Computed properties of BaIn2Se2Te2 (Cccm)

BaIn2Se2Te2 was modelled from BaAl2Se2Te2 (Cccm; itself a constructed crystal) by replacing Al by In.

r2SCAN: meta-GGA DFT (our DFT code), gave the structure
HSE06: hybrid DFT (our DFT code), at the r2SCAN geometry
PBEsol: plane-wave DFT (our DFT code), relaxed for itself
PET-MAD-S 1.6: machine-learned potential, relaxed for itself

Computing times, on virtual CPUs of a shared AMD EPYC server
Method | k-points | One run
r2SCAN (our DFT code) | 4×4×2 | 60 s on 2 CPUs
PBEsol (our DFT code) | 4×4×2 | 59 s on 1 CPU
r2SCAN+D3(BJ)-ATM (our DFT code) | 4×4×2 | 63 s on 2 CPUs
DD-RSH-CAM (VASP) | 3×3×1 | not given
HSE06 (our DFT code) | 3×3×1 | 58 s on 2 CPUs
PET-MAD-S 1.6 | n/a | under 1 s on 1 CPU
One run is the wall time to compute the 14-atom cell from scratch, at fixed geometry with those k-points, plus any analysis of its bands, orbitals and charges, which differs between methods. One run of DD-RSH-CAM (VASP) leaves out the run for its permittivity.

Spin-orbit coupling is left out of the properties listed below, though the crystal holds Te.

Property | Method and value
Band gap (eV) | r2SCAN gives 1.84, HSE06 gives 2.31, PBEsol gives 1.42
Formation energy (eV/atom) | r2SCAN gives −1.097, PBEsol gives −0.864, PET-MAD-S 1.6 gives −1.113
Volume per atom (Å³) | r2SCAN gives 35.86, PBEsol gives 33.90, PET-MAD-S 1.6 gives 35.68
Mean static permittivity | PBEsol gives 12.9
Bulk modulus (GPa) | PBEsol gives 23, PET-MAD-S 1.6 gives 23
Harmonic-mean electron mass (m_e) | r2SCAN gives 0.372

In r2SCAN the gap is indirect; the valence edge is mainly Se p and Te p.

At 0 K, r2SCAN finds a vibration that is very soft or unstable, though PBEsol finds no imaginary vibration at the zone centre.

The crystal is orthorhombic, Cccm (No. 66), with a = 7.041 Å, b = 11.851 Å, c = 12.035 Å. Its sites are In 8l (0.012, 0.7395, 0); Se 8k (1/4, 1/4, 0.3326); Te 8l (0.238, 0.0713, 0); Ba 4a (0, 0, 1/4). Ba has 4 Se at 3.59 and 4 Te at 3.54 Å; In has 2 Se at 2.62 and 2 Te at 2.78 to 2.85 Å.